Relaxed surfaces of WSi2 (P6222)

Miller indices refer to the conventional cell with roughly a = 4.6 Å, c = 6.7 Å. A slab's termination, or an adsorbate's site, needn't be the most stable one. Unless it was free, the lattice is the bulk crystal's, which may come from another functional.

A (0001) slab (12 Si and 6 W atoms), relaxed in RPBE:
18
Lattice="4.634 0 0 -2.317 4.0131 0 0 0 25.8596" pbc="T T F"
Si 0.049 1.381 7.303
Si 2.268 2.632 7.303
W 2.317 0 7.581
Si 3.547 0.669 9.59
Si -1.23 3.345 9.59
W 1.158 2.007 9.662
Si 1.134 0.641 11.818
W -1.158 2.007 11.836
Si 1.183 3.372 11.818
W 2.317 0 14.023
Si -0.012 1.303 14.042
Si 2.329 2.711 14.042
W 1.158 2.007 16.198
Si 3.511 0.607 16.269
Si -1.194 3.406 16.269
W -1.158 2.007 18.279
Si 1.172 0.733 18.556
Si 1.145 3.28 18.556

A (0001) slab with C added as an adsorbate (1 C, 36 Si and 18 W atoms), relaxed in RPBE with the first 36 atoms held:
55
Lattice="0 8.0263 0 -6.9509 4.0131 0 0 0 25.8596" pbc="T T F"
Si -2.366 2.632 6.053
Si -6.902 5.395 6.053
Si -2.268 5.395 6.053
Si -4.683 6.645 6.053
Si -0.049 6.645 6.053
Si -4.585 9.408 6.053
W -4.634 4.013 6.331
W 0 4.013 6.331
W -2.317 8.026 6.331
Si -1.087 0.669 8.34
Si -1.23 3.345 8.34
Si -3.404 4.682 8.34
Si -3.547 7.358 8.34
Si -5.721 8.695 8.34
Si -5.864 11.371 8.34
W -3.475 2.007 8.412
W -5.792 6.02 8.412
W -1.158 6.02 8.412
W -1.158 2.007 10.586
Si -3.451 3.372 10.568
Si -5.817 4.654 10.568
Si -1.183 4.654 10.568
W -3.475 6.02 10.586
Si -5.768 7.385 10.568
Si -1.134 7.385 10.568
Si -3.5 8.667 10.568
W -5.792 10.033 10.586
Si -0.012 1.303 12.792
Si -2.305 2.711 12.792
W -4.634 4.013 12.773
W 0 4.013 12.773
Si -2.329 5.316 12.792
Si -4.622 6.724 12.792
W -2.317 8.026 12.773
Si -4.646 9.329 12.792
Si -6.939 10.737 12.792
W -5.792 6.02 14.946
Si -5.845 3.417 14.998
Si -1.19 3.399 15.017
Si -3.445 4.629 15.017
W -1.168 6.026 14.954
Si -3.494 7.402 15.037
Si -5.739 8.623 14.998
Si -1.14 8.652 15.037
W -3.467 10.027 14.954
W -5.793 10.034 17
W -1.181 2.088 17.093
W -3.455 5.943 17.093
Si -3.72 3.235 17.313
Si -5.83 4.751 17.282
Si -0.915 4.794 17.316
Si -5.756 7.292 17.28
Si -1.141 7.346 17.314
Si -3.496 8.709 17.316
C -2.311 4.002 18.108

A (10-12) slab (42 Si and 21 W atoms), relaxed in r2SCAN with the first 23 atoms held:
63
Lattice="4.5795 0 0 0 10.3246 0 0 0 32.5272" pbc="T T F"
Si 3.413 0.685 13.294
W 1.145 4.118 13.302
W 2.29 7.051 13.725
W 1.145 9.985 14.148
Si 3.413 3.093 14.156
Si 0 6.054 14.555
Si 1.166 2.096 14.986
Si 3.456 8.96 15.002
Si 2.29 5.001 15.433
W 3.435 1.071 15.84
Si 1.124 7.963 15.833
W 0 4.004 16.264
Si 1.124 0.046 16.695
W 3.435 6.938 16.687
Si 2.29 3.008 17.094
Si 1.166 5.913 17.541
Si 3.456 9.373 17.525
Si 0 1.954 17.972
Si 3.413 4.916 18.371
W 1.145 8.348 18.379
W 2.29 0.957 18.802
W 1.145 3.891 19.225
Si 3.413 7.323 19.233
Si 3.394 0.961 7.514
Si 0.022 3.977 7.868
Si 3.467 6.917 8.233
W 1.125 0.16 8.374
W 2.293 2.947 8.759
Si 3.447 9.256 8.882
W 1.131 5.878 9.19
Si 4.566 2.026 9.415
Si 1.186 8.301 9.682
Si 3.448 4.879 9.826
Si 2.338 0.816 10.385
Si 1.08 3.849 10.749
W 3.458 7.241 10.84
W 0.007 10.149 11.215
W 3.441 2.741 11.62
Si 1.116 6.214 11.63
Si 2.257 9.143 11.932
Si 1.18 1.712 12.436
Si 3.469 5.175 12.406
Si 0.009 8.073 12.908
Si 0.009 10.26 19.619
Si 3.469 2.834 20.121
Si 1.18 6.297 20.091
Si 2.257 9.19 20.595
Si 1.116 1.795 20.897
W 3.441 5.268 20.907
W 0.007 8.184 21.313
W 3.458 0.767 21.687
Si 1.08 4.159 21.778
Si 2.338 7.193 22.142
Si 3.448 3.13 22.701
Si 1.186 10.033 22.845
Si 4.566 5.983 23.112
W 1.131 2.131 23.338
Si 3.447 9.078 23.645
W 2.293 5.062 23.768
W 1.125 7.849 24.154
Si 3.467 1.092 24.294
Si 0.022 4.032 24.659
Si 3.394 7.048 25.013

A (11-21) slab (48 Si and 24 W atoms), relaxed in r2SCAN with the first 24 atoms held:
72
Lattice="7.932 0 0 3.966 6.9946 0 0 0 30.6464" pbc="T T F"
W 1.983 3.039 12.438
Si 4.615 3.046 12.418
Si 7.283 3.032 12.458
W 1.983 0.208 13.881
Si 4.615 0.201 13.901
Si 7.283 0.215 13.861
W 3.966 4.746 14.241
Si 6.634 4.746 14.241
Si 9.23 4.746 14.241
Si 3.317 2.282 14.622
W 5.949 2.289 14.602
Si 8.581 2.296 14.582
Si 7.283 6.46 16.024
W 9.915 6.453 16.044
Si 4.615 6.446 16.064
Si 2.668 3.996 16.405
Si 5.264 3.996 16.405
W 7.932 3.996 16.405
Si 4.615 1.547 16.746
W 1.983 1.54 16.766
Si 7.283 1.533 16.786
Si 3.317 5.71 18.188
W 5.949 5.703 18.208
Si 8.581 5.696 18.228
Si 3.312 2.523 7.346
Si 8.492 2.507 7.384
Si 1.449 0.138 7.537
W 5.944 2.516 7.578
Si 10.505 6.958 7.596
W 3.96 0.109 7.877
Si 7.316 4.618 7.945
Si 4.572 4.589 7.974
W 9.896 4.545 8.173
Si 7.28 1.716 9.476
W 1.975 1.723 9.592
Si 4.628 1.749 9.596
Si 6.641 6.234 9.826
W 4.01 6.247 9.878
Si 9.219 6.288 9.899
Si 8.541 3.831 10.195
Si 3.317 3.8 10.257
W 5.947 3.825 10.322
Si 0.644 0.96 11.725
Si 3.316 0.952 11.668
W 5.959 0.958 11.721
Si 10.617 5.491 12.046
Si 5.26 5.511 12.075
W 7.94 5.496 12.097
W 3.974 3.246 18.55
Si 9.226 3.232 18.572
Si 6.651 3.251 18.601
Si 0.644 0.788 18.921
W 5.959 0.789 18.925
Si 3.316 0.795 18.978
W 9.913 4.917 20.325
Si 7.283 4.942 20.39
Si 4.575 4.912 20.452
Si 5.253 2.454 20.747
Si 2.675 2.508 20.821
W 7.976 2.495 20.768
W 1.975 0.024 21.055
Si 8.594 6.993 21.05
Si 7.28 0.031 21.17
W 5.93 4.197 22.473
Si 3.35 4.125 22.702
Si 8.538 4.153 22.672
W 3.96 1.639 22.769
Si 1.449 1.609 23.11
Si 6.539 1.784 23.05
W 9.91 6.226 23.068
Si 4.526 6.235 23.263
Si 7.278 6.219 23.3

A (10-11) slab (36 Si and 18 W atoms), relaxed in r2SCAN with the first 16 atoms held:
54
Lattice="4.5795 0 0 2.2898 7.7078 0 0 0 35.1652" pbc="T T F"
Si 4.58 0.364 14.77
W 1.145 2.606 15.315
Si 5.746 5.182 15.305
W 4.58 7.405 15.882
W 3.435 4.495 16.449
Si 3.456 1.92 16.46
Si 2.29 6.737 16.995
Si 1.124 1.252 17.572
Si 5.703 3.809 17.593
Si 4.58 6.032 18.17
W 3.435 0.565 18.716
Si 3.456 3.141 18.706
W 2.29 5.364 19.283
W 1.145 2.455 19.85
Si 3.456 7.587 19.86
Si 4.58 4.696 20.396
Si 3.416 6.982 7.455
Si 4.636 4.519 7.973
Si 3.354 1.641 8.474
W 5.688 6.814 8.579
W 2.328 3.868 9.097
W 1.15 0.932 9.715
Si 3.458 6.03 9.681
Si 4.58 3.149 10.058
Si 5.669 5.381 10.736
Si 3.399 0.253 10.789
Si 2.308 2.454 11.354
W 3.444 4.668 11.931
Si 3.456 7.265 11.876
W 4.576 1.755 12.51
Si 5.745 3.974 13.037
W 5.725 6.544 13.049
Si 2.289 1.086 13.579
Si 3.408 3.305 14.165
Si 3.409 5.859 14.187
Si 3.408 1.755 21
Si 5.698 6.909 20.978
Si 2.289 3.974 21.586
Si 1.165 1.087 22.128
W 3.436 6.224 22.116
W 4.576 3.305 22.655
W 3.445 0.392 23.234
Si 5.746 5.504 23.289
Si 2.309 2.607 23.811
Si 3.399 4.807 24.376
Si 3.379 7.387 24.429
Si 4.58 1.911 25.107
W 5.729 4.129 25.45
Si 5.748 6.739 25.485
W 2.328 1.192 26.068
W 3.398 5.955 26.586
Si 3.354 3.419 26.691
Si 4.636 0.542 27.192
Si 5.706 5.786 27.71

A (0001) slab (12 Si and 6 W atoms), relaxed in r2SCAN+rVV10:
18
Lattice="4.5718 0 0 -2.2859 3.9593 0 0 0 25.7411" pbc="T T F"
Si 0.042 1.356 7.308
Si 2.244 2.603 7.308
W 2.286 0 7.572
Si 3.494 0.659 9.57
W 1.143 1.98 9.617
Si -1.209 3.301 9.57
Si 1.122 0.636 11.769
W -1.143 1.98 11.784
Si 1.164 3.323 11.769
W 2.286 0 13.957
Si -0.01 1.289 13.972
Si 2.296 2.67 13.972
W 1.143 1.98 16.124
Si 3.463 0.604 16.171
Si -1.177 3.356 16.171
W -1.143 1.98 18.169
Si 1.154 0.714 18.433
Si 1.132 3.245 18.433

A (11-21) slab (30 Si and 15 W atoms), relaxed in r2SCAN+rVV10:
45
Lattice="7.9187 0 0 3.9593 6.9853 0 0 0 24.1401" pbc="T T F"
Si 3.3 2.523 7.341
Si 8.479 2.503 7.379
Si 1.454 0.141 7.537
W 5.93 2.513 7.575
Si 10.495 6.958 7.596
W 3.962 0.116 7.871
Si 7.302 4.614 7.946
Si 4.565 4.59 7.957
W 9.881 4.547 8.163
Si 7.268 1.719 9.483
W 1.975 1.731 9.586
Si 4.618 1.747 9.601
Si 6.638 6.237 9.832
W 4.007 6.236 9.865
Si 9.211 6.278 9.899
Si 8.528 3.831 10.188
Si 3.311 3.801 10.259
W 5.939 3.824 10.303
Si 3.315 0.943 11.678
Si 0.643 0.951 11.733
W 5.951 0.96 11.708
Si 5.257 5.489 12.07
W 7.936 5.489 12.07
Si 10.617 5.489 12.07
W 1.992 3.033 12.432
Si 4.602 3.042 12.407
Si 7.274 3.05 12.462
W 1.98 0.169 13.837
Si 7.271 0.192 13.881
Si 4.568 0.162 13.952
Si 9.211 4.7 14.241
W 4.007 4.742 14.275
Si 6.638 4.741 14.309
Si 8.578 2.246 14.539
W 5.935 2.262 14.554
Si 3.309 2.274 14.658
W 9.881 6.432 15.977
Si 4.565 6.389 16.183
Si 7.302 6.364 16.194
W 7.921 3.877 16.269
Si 2.577 4.021 16.544
W 1.971 1.48 16.565
Si 5.413 3.852 16.603
Si 4.52 1.49 16.761
Si 7.26 1.47 16.799

A (10-11) slab (48 Si and 24 W atoms), relaxed in r2SCAN+rVV10 with the first 28 atoms held:
72
Lattice="8.0294 0 0 -2.6032 8.7653 0 0 0 28.3423" pbc="T T F"
W 4.125 2.417 11.908
Si 6.596 3.129 11.897
W 2.823 6.8 11.908
Si 5.295 7.512 11.897
W 1.665 0.495 12.473
W 0.364 4.877 12.473
Si 4.125 0.011 13.05
W 6.584 0.763 13.039
Si 2.823 4.393 13.05
W 5.283 5.146 13.039
Si 0.376 2.496 13.584
Si -0.926 6.879 13.584
Si 2.823 2.053 14.161
Si 5.271 2.78 14.182
Si 1.521 6.435 14.161
Si 3.969 7.162 14.182
Si 0.352 0.104 14.758
Si -0.95 4.487 14.758
Si 5.295 0.358 15.292
W 1.521 4.029 15.303
Si 3.993 4.741 15.292
W 0.22 8.411 15.303
W 7.091 2.106 15.869
W 5.79 6.489 15.869
Si 1.521 1.622 16.445
W 3.981 2.375 16.435
Si 0.22 6.005 16.445
W 2.679 6.757 16.435
Si 5.572 7.613 7.396
Si -0.241 8.474 7.428
Si 4.481 1.293 7.931
Si 3.104 5.666 7.974
Si 1.211 1.666 8.339
Si -0.094 5.918 8.469
W 6.866 0.816 8.625
W 5.533 5.316 8.631
W 1.679 7.636 9.031
W 3.109 3.299 9.12
Si 5.544 2.832 9.487
Si 4.165 7.222 9.566
W -0.089 3.56 9.714
W -1.36 7.951 9.752
Si 1.728 5.279 10.028
Si 3.044 0.95 10.05
Si 5.463 0.49 10.718
Si 4.161 4.886 10.735
Si -0.105 1.212 10.799
Si -1.414 5.603 10.815
Si 1.696 2.884 11.344
Si 0.4 7.255 11.355
Si 5.757 4.102 16.997
Si 4.461 8.449 16.983
Si 0.147 3.682 17.537
Si -1.141 8.064 17.529
Si 3.923 0.013 17.613
Si 2.587 4.444 17.625
Si 5.705 1.733 18.277
Si 4.398 6.079 18.346
W 0.127 1.235 18.581
W -1.148 5.636 18.639
Si 2.593 1.973 18.738
Si 1.281 6.339 18.898
W 4.372 3.665 19.218
W 3.146 8.078 19.306
W 1.231 3.917 19.715
W -0.077 8.411 19.718
Si 5.597 7.614 19.868
Si 6.832 3.33 20.024
Si 4.319 1.301 20.376
Si 3.012 5.595 20.409
Si 6.934 1.028 20.904
Si 1.222 1.57 20.937

A (10-12) slab (30 Si and 15 W atoms), relaxed in r2SCAN+rVV10:
45
Lattice="4.5718 0 0 0 10.3089 0 0 0 27.4311" pbc="T T F"
Si 3.391 0.972 7.514
Si 0.014 3.98 7.874
Si 3.462 6.914 8.222
W 1.125 0.168 8.366
W 2.289 2.95 8.759
Si 3.44 9.247 8.881
W 1.131 5.879 9.189
Si 4.559 2.025 9.421
Si 1.184 8.299 9.686
Si 3.442 4.876 9.833
Si 2.325 0.82 10.387
Si 1.08 3.852 10.751
W 3.451 7.233 10.83
W 0.004 10.138 11.209
W 3.429 2.746 11.618
Si 1.113 6.213 11.63
Si 2.254 9.126 11.935
Si 1.169 1.71 12.443
Si 3.459 5.172 12.405
Si 0.001 8.065 12.909
Si 3.39 0.685 13.279
W 1.147 4.121 13.301
W 2.294 7.044 13.716
W 1.147 9.966 14.13
Si 3.39 3.093 14.152
Si 0.001 6.022 14.522
Si 1.169 2.069 14.988
Si 3.459 8.916 15.026
Si 2.254 4.961 15.496
W 3.429 1.033 15.813
Si 1.113 7.875 15.801
W 0.004 3.949 16.222
W 3.451 6.855 16.601
Si 1.08 10.236 16.68
Si 2.325 2.959 17.044
Si 3.442 9.212 17.598
Si 1.184 5.789 17.745
Si 4.559 1.753 18.01
W 1.131 8.208 18.242
Si 3.44 4.841 18.55
W 2.289 0.829 18.672
W 1.125 3.611 19.065
Si 3.462 7.174 19.209
Si 0.014 10.108 19.557
Si 3.391 2.807 19.917

A (10-11) slab (24 Si and 12 W atoms), relaxed in r2SCAN+rVV10 with the first 13 atoms held:
36
Lattice="4.5718 0 0 2.2859 7.6971 0 0 0 27.7451" pbc="T T F"
Si 2.286 2.403 11.363
W 3.429 4.642 11.908
Si 3.45 7.214 11.897
W 4.572 1.737 12.473
Si 5.736 3.957 13.05
W 5.715 6.529 13.039
Si 2.286 1.071 13.584
Si 3.408 3.291 14.161
Si 3.408 5.844 14.182
Si 4.572 0.367 14.758
W 1.143 2.605 15.303
Si 5.736 5.177 15.292
W 4.572 7.397 15.869
Si 1.041 2.18 7.375
Si 3.47 7.484 7.388
Si 4.57 4.591 7.933
Si 3.438 1.599 8.271
W 5.706 6.802 8.584
W 2.285 3.831 9.035
Si 3.433 6.062 9.581
W 1.131 0.942 9.739
Si 4.523 3.154 10.047
Si 5.661 5.354 10.718
Si 3.383 0.222 10.784
W 3.437 4.481 16.424
Si 3.457 1.918 16.505
Si 2.294 6.684 17.004
Si 1.101 1.189 17.52
Si 5.648 3.749 17.608
Si 4.57 5.971 18.319
W 3.432 0.52 18.655
Si 3.444 3.062 18.858
W 2.311 5.278 19.213
W 1.114 2.292 19.666
Si 3.312 7.498 19.918
Si 4.658 4.522 20.387

A (10-11) slab (24 Si and 12 W atoms), relaxed in r2SCAN+rVV10:
36
Lattice="4.5718 0 0 2.2859 7.6971 0 0 0 28.3423" pbc="T T F"
Si 3.415 6.962 7.449
Si 4.629 4.509 7.963
Si 3.351 1.642 8.47
W 5.685 6.809 8.572
W 2.323 3.862 9.09
W 1.15 0.936 9.711
Si 3.456 6.025 9.679
Si 4.574 3.15 10.058
Si 5.664 5.374 10.727
Si 3.397 0.253 10.786
Si 2.304 2.448 11.355
W 3.441 4.659 11.917
Si 3.455 7.254 11.873
W 4.573 1.755 12.505
Si 5.742 3.965 13.04
W 5.723 6.528 13.026
Si 2.289 1.078 13.585
Si 3.403 3.294 14.164
Si 3.403 5.839 14.178
Si 4.575 0.358 14.756
W 1.151 2.605 15.317
Si 5.742 5.168 15.302
W 4.573 7.378 15.837
W 3.441 4.475 16.426
Si 3.455 1.879 16.469
Si 2.304 6.685 16.988
Si 1.111 1.184 17.555
Si 5.665 3.76 17.615
Si 4.575 5.984 18.284
W 3.435 0.501 18.632
Si 3.457 3.109 18.662
W 2.324 5.272 19.254
W 1.114 2.325 19.769
Si 3.351 7.493 19.872
Si 4.63 4.626 20.38
Si 3.416 2.184 20.895

A (0001) slab (18 Si and 9 W atoms), relaxed in r2SCAN+rVV10 with the first 9 atoms held:
27
Lattice="4.5718 0 0 -2.2859 3.9593 0 0 0 32.3418" pbc="T T F"
W 2.286 0 13.971
Si 0 1.295 13.971
Si 2.286 2.664 13.971
Si 3.45 0.648 16.171
W 1.143 1.98 16.171
Si -1.164 3.312 16.171
Si 1.122 0.648 18.371
W -1.143 1.98 18.371
Si 1.164 3.312 18.371
Si 0.042 1.355 7.302
Si 2.244 2.604 7.302
W 2.286 0 7.575
Si 3.499 0.665 9.566
W 1.143 1.98 9.613
Si -1.213 3.294 9.566
Si 1.124 0.636 11.765
W -1.143 1.98 11.791
Si 1.162 3.324 11.765
W 2.286 0 20.551
Si -0.012 1.291 20.577
Si 2.298 2.668 20.577
W 1.143 1.98 22.729
Si 3.459 0.597 22.776
Si -1.173 3.363 22.776
W -1.143 1.98 24.767
Si 1.153 0.714 25.04
Si 1.133 3.246 25.04

A (10-12) slab (42 Si and 21 W atoms), relaxed in r2SCAN+rVV10 with the first 23 atoms held:
63
Lattice="4.5718 0 0 0 10.3089 0 0 0 32.5014" pbc="T T F"
Si 3.408 0.687 13.285
W 1.143 4.114 13.293
W 2.286 7.044 13.716
Si 3.408 3.091 14.146
W 1.143 9.973 14.138
Si 0 6.049 14.545
Si 1.164 2.096 14.975
Si 3.45 8.95 14.991
Si 2.286 4.998 15.421
W 3.429 1.073 15.828
Si 1.122 7.955 15.82
W 0 4.003 16.251
Si 1.122 0.05 16.681
W 3.429 6.932 16.673
Si 2.286 3.007 17.08
Si 1.164 5.909 17.526
Si 3.45 9.364 17.51
Si 0 1.956 17.956
Si 3.408 4.914 18.355
W 1.143 8.341 18.363
W 2.286 0.961 18.786
W 1.143 3.891 19.208
Si 3.408 7.318 19.216
Si 3.389 0.959 7.507
Si 0.023 3.972 7.866
Si 3.462 6.906 8.226
W 1.123 0.159 8.368
W 2.288 2.941 8.754
Si 3.441 9.243 8.879
W 1.131 5.871 9.185
Si 4.557 2.021 9.413
Si 1.184 8.29 9.679
Si 3.442 4.87 9.823
Si 2.332 0.816 10.38
Si 1.079 3.844 10.744
W 3.452 7.232 10.832
W 0.007 10.136 11.208
W 3.434 2.739 11.613
Si 1.114 6.206 11.624
Si 2.253 9.131 11.927
Si 1.178 1.712 12.429
Si 3.462 5.17 12.399
Si 0.009 8.064 12.899
Si 0.009 10.25 19.603
Si 3.462 2.836 20.103
Si 1.178 6.293 20.073
Si 2.253 9.183 20.575
Si 1.114 1.799 20.878
W 3.434 5.266 20.888
W 0.007 8.178 21.293
W 3.452 0.773 21.67
Si 1.079 4.161 21.758
Si 2.332 7.189 22.122
Si 3.442 3.135 22.678
Si 1.184 10.025 22.823
Si 4.557 5.984 23.089
W 1.131 2.135 23.316
Si 3.441 9.072 23.622
W 2.288 5.064 23.747
W 1.123 7.846 24.134
Si 3.462 1.099 24.275
Si 0.023 4.034 24.636
Si 3.389 7.046 24.995

A (11-21) slab (48 Si and 24 W atoms), relaxed in r2SCAN+rVV10 with the first 24 atoms held:
72
Lattice="7.9187 0 0 3.9593 6.9853 0 0 0 30.6203" pbc="T T F"
W 1.98 3.036 12.43
Si 4.607 3.043 12.41
Si 7.271 3.029 12.45
W 1.98 0.209 13.87
Si 4.607 0.202 13.89
Si 7.271 0.216 13.85
W 3.959 4.741 14.23
Si 6.623 4.741 14.23
Si 9.214 4.741 14.23
Si 3.312 2.281 14.61
W 5.939 2.288 14.59
Si 8.566 2.295 14.57
W 9.898 6.446 16.03
Si 7.271 6.453 16.01
Si 4.607 6.439 16.05
Si 2.664 3.993 16.39
Si 5.255 3.993 16.39
W 7.919 3.993 16.39
Si 4.607 1.547 16.73
W 1.98 1.54 16.75
Si 7.271 1.533 16.77
Si 3.312 5.705 18.17
W 5.939 5.698 18.19
Si 8.566 5.691 18.21
Si 3.303 2.521 7.34
Si 8.476 2.507 7.378
Si 1.444 0.134 7.533
W 5.932 2.513 7.573
Si 10.496 6.95 7.588
W 3.955 0.111 7.873
Si 7.301 4.614 7.942
Si 4.565 4.587 7.968
W 9.879 4.542 8.17
Si 7.267 1.714 9.471
W 1.972 1.721 9.585
Si 4.62 1.748 9.592
Si 6.631 6.226 9.822
W 4.004 6.239 9.875
Si 9.205 6.281 9.894
Si 8.527 3.826 10.19
Si 3.311 3.796 10.252
W 5.937 3.82 10.315
Si 0.643 0.96 11.718
Si 3.31 0.952 11.661
W 5.949 0.958 11.714
Si 10.599 5.485 12.038
Si 5.251 5.504 12.067
W 7.927 5.49 12.088
W 3.967 3.244 18.532
Si 6.64 3.249 18.582
Si 9.211 3.23 18.554
Si 0.643 0.789 18.902
W 5.949 0.79 18.906
Si 3.31 0.797 18.96
W 9.896 4.914 20.305
Si 4.567 4.908 20.43
Si 7.27 4.938 20.369
Si 5.246 2.453 20.727
W 7.963 2.495 20.745
Si 2.671 2.508 20.798
W 1.972 0.028 21.036
Si 4.62 0.001 21.028
Si 7.267 0.035 21.149
W 5.92 4.192 22.45
W 3.955 1.638 22.747
Si 3.341 4.12 22.679
Si 8.524 4.147 22.652
Si 6.537 1.784 23.032
W 9.891 6.221 23.047
Si 1.444 1.615 23.088
Si 4.517 6.227 23.243
Si 7.262 6.213 23.281

A (10-11) slab (36 Si and 18 W atoms), relaxed in r2SCAN+rVV10 with the first 16 atoms held:
54
Lattice="4.5718 0 0 2.2859 7.6971 0 0 0 35.1329" pbc="T T F"
Si 4.572 0.367 14.758
W 1.143 2.605 15.303
Si 5.736 5.177 15.292
W 4.572 7.397 15.869
Si 3.45 1.92 16.445
W 3.429 4.492 16.435
Si 2.286 6.731 16.98
Si 1.122 1.254 17.556
Si 5.694 3.807 17.577
Si 4.572 6.027 18.153
W 3.429 0.569 18.698
Si 3.45 3.141 18.688
W 2.286 5.361 19.264
W 1.143 2.456 19.83
Si 3.45 7.581 19.84
Si 4.572 4.694 20.375
Si 3.409 6.985 7.452
Si 4.625 4.51 7.971
Si 3.351 1.64 8.467
W 5.678 6.803 8.575
W 2.321 3.861 9.094
W 1.148 0.931 9.709
Si 3.451 6.022 9.676
Si 4.571 3.146 10.059
Si 5.66 5.375 10.731
Si 3.394 0.254 10.783
Si 2.303 2.452 11.347
W 3.438 4.664 11.924
Si 3.45 7.256 11.869
W 4.568 1.755 12.501
Si 5.735 3.971 13.028
W 5.715 6.538 13.04
Si 2.285 1.087 13.569
Si 3.402 3.303 14.154
Si 3.403 5.854 14.176
Si 3.402 1.758 20.979
Si 5.689 6.904 20.957
Si 2.285 3.973 21.564
Si 1.163 1.09 22.105
W 3.429 6.22 22.093
W 4.568 3.306 22.632
W 3.438 0.397 23.209
Si 5.736 5.502 23.264
Si 2.303 2.609 23.786
Si 3.393 4.807 24.35
Si 3.374 7.383 24.402
Si 4.571 1.915 25.075
W 5.719 4.13 25.424
Si 5.738 6.736 25.458
W 2.321 1.199 26.039
W 3.393 5.955 26.558
Si 3.351 3.42 26.666
Si 4.625 0.55 27.162
Si 5.696 5.773 27.682
